Relaxed surfaces of LiRh (Pm-3m)

Miller indices refer to the conventional cell with roughly a = 3.0 Å. A slab's termination, or an adsorbate's site, needn't be the most stable one. Unless it was free, the lattice is the bulk crystal's, which may come from another functional.

A (311) slab (24 Li and 24 Rh atoms, net moment 6 μB), relaxed in r2SCAN with the first 18 atoms held:
48
Lattice="7.0728 0 0 -2.3576 7.8193 0 0 0 24.7873" pbc="T T F"
Li 5.894 1.777 10.652
Li 4.715 5.687 10.652
Rh 1.179 2.488 11.088
Rh 0 6.398 11.088
Li 3.536 3.199 11.523
Li 2.358 7.108 11.523
Rh 0 0 11.958
Rh -1.179 3.91 11.958
Li 2.358 0.711 12.394
Li 1.179 4.62 12.394
Rh 4.715 1.422 12.829
Rh 3.536 5.331 12.829
Li 0 2.133 13.264
Li -1.179 6.042 13.264
Rh 2.358 2.843 13.7
Rh 1.179 6.753 13.7
Li 4.715 3.554 14.135
Li 3.536 7.464 14.135
Li 4.543 7.747 6.592
Li 4.463 1.615 7.395
Rh -0.971 3.992 7.535
Li 3.537 5.118 7.63
Rh 1.943 0.618 7.975
Rh -0.175 1.844 8.392
Rh -1.407 6.225 8.426
Li 1.153 6.447 8.564
Li 2.026 3.085 8.65
Rh 3.464 7.442 9.144
Rh 4.502 3.433 9.329
Li -0.025 4.269 9.762
Rh 3.536 1.095 9.852
Li 1.092 0.346 10.028
Rh 2.475 5.017 10.224
Rh 1.061 0.314 14.564
Li 2.444 4.986 14.76
Rh 0.001 4.236 14.935
Li 3.562 1.063 15.026
Rh 6.107 1.899 15.458
Rh 4.787 5.709 15.644
Li 1.51 2.246 16.137
Li 0.025 6.704 16.224
Rh 3.712 3.487 16.395
Rh 2.586 6.926 16.361
Rh 1.593 4.713 16.813
Li -0.001 0.214 17.157
Rh 4.507 1.339 17.252
Li -0.926 3.717 17.392
Li 3.709 5.404 18.195

A (111) slab (14 Li and 14 Rh atoms, net moment 7.9 μB), relaxed in r2SCAN with the first 10 atoms held:
28
Lattice="4.0835 0 0 0 7.0728 0 0 0 26.0096" pbc="T T F"
Li 2.042 1.179 11.338
Li 0 4.715 11.338
Rh 0 0 12.171
Rh 2.042 3.536 12.171
Li 0 2.358 13.005
Li 2.042 5.894 13.005
Rh 2.042 1.179 13.838
Rh 0 4.715 13.838
Li 0 0 14.672
Li 2.042 3.536 14.672
Li 2.042 5.298 7.276
Rh 0 6.972 7.554
Li 0 2.534 7.758
Rh 2.042 0.8 8.656
Rh 0 4.899 8.948
Li 2.042 3.346 9.442
Li 0 0.159 9.887
Rh 2.042 5.8 10.265
Rh 0 2.493 10.429
Rh 0 2.222 15.581
Rh 2.042 5.988 15.744
Li 0 4.557 16.122
Li 2.042 1.369 16.568
Rh 0 6.889 17.062
Rh 2.042 3.915 17.354
Li 0 2.182 18.252
Rh 0 4.816 18.455
Li 2.042 6.49 18.733

A (320) slab (26 Li and 26 Rh atoms, net moment 13.3 μB), relaxed in r2SCAN with the first 18 atoms held:
52
Lattice="5.7749 0 0 0 10.4109 0 0 0 24.7509" pbc="T T F"
Rh 1.444 7.608 10.774
Rh 4.331 7.608 10.774
Li 0 9.61 11.174
Li 2.887 9.61 11.174
Rh 1.444 1.201 11.575
Rh 4.331 1.201 11.575
Li 0 3.203 11.975
Li 2.887 3.203 11.975
Rh 1.444 5.205 12.375
Rh 4.331 5.205 12.375
Li 0 7.208 12.776
Li 2.887 7.208 12.776
Rh 1.444 9.21 13.176
Rh 4.331 9.21 13.176
Li 0 0.801 13.577
Li 2.887 0.801 13.577
Rh 1.444 2.803 13.977
Rh 4.331 2.803 13.977
Li 0 0.105 6.967
Li 0 4.022 7.254
Li 2.887 4.372 7.44
Rh 1.641 1.973 7.812
Rh 4.134 1.973 7.812
Li 2.887 8.105 8.375
Rh 1.274 6.057 8.639
Rh 4.501 6.057 8.639
Li 0 8.315 8.71
Rh 1.613 10.237 9.141
Rh 4.162 10.237 9.141
Rh 1.325 3.744 9.62
Rh 4.45 3.744 9.62
Li 0 1.629 9.659
Li 2.887 1.867 9.854
Li 2.887 5.552 10.47
Li 0 5.637 10.605
Li 2.887 4.774 14.146
Li 0 4.859 14.281
Li 0 8.544 14.897
Rh 1.562 6.667 15.131
Rh 4.213 6.667 15.131
Li 2.887 8.782 15.091
Rh 1.275 0.174 15.61
Rh 4.5 0.174 15.61
Li 2.887 2.095 16.041
Rh 1.614 4.354 16.111
Rh 4.161 4.354 16.111
Li 0 2.306 16.376
Rh 1.246 8.438 16.939
Rh 4.529 8.438 16.939
Li 0 6.039 17.311
Li 2.887 6.389 17.497
Li 2.887 10.306 17.784

A (110) slab (7 Li and 7 Rh atoms, net moment 4.5 μB), relaxed in r2SCAN with the first 6 atoms held:
14
Lattice="2.8875 0 0 0 4.0835 0 0 0 26.5905" pbc="T T F"
Li 0 0 11.253
Rh 1.444 2.042 11.253
Rh 1.444 0 13.295
Li 0 2.042 13.295
Li 0 0 15.337
Rh 1.444 2.042 15.337
Li 0 0 6.464
Rh 1.444 2.042 7.368
Rh 1.444 0 8.86
Li 0 2.042 9.346
Li 0 2.042 17.245
Rh 1.444 0 17.731
Rh 1.444 2.042 19.222
Li 0 0 20.127

A (210) slab (8 Li and 8 Rh atoms, net moment 4 μB), relaxed in r2SCAN with the first 6 atoms held:
16
Lattice="2.8875 0 0 0 6.4566 0 0 0 24.0249" pbc="T T F"
Li 0 2.583 10.398
Rh 1.444 4.52 11.044
Li 0 0 11.69
Rh 1.444 1.937 12.335
Li 0 3.874 12.981
Rh 1.444 5.811 13.627
Li 0 1.516 7.172
Rh 1.444 5.618 7.387
Rh 1.444 3.373 8.49
Rh 1.444 0.877 9.271
Li 0 5.306 9.31
Li 0 1.527 14.341
Rh 1.444 3.76 15.144
Li 0 5.869 15.915
Rh 1.444 1.658 16.386
Li 0 3.471 17.399
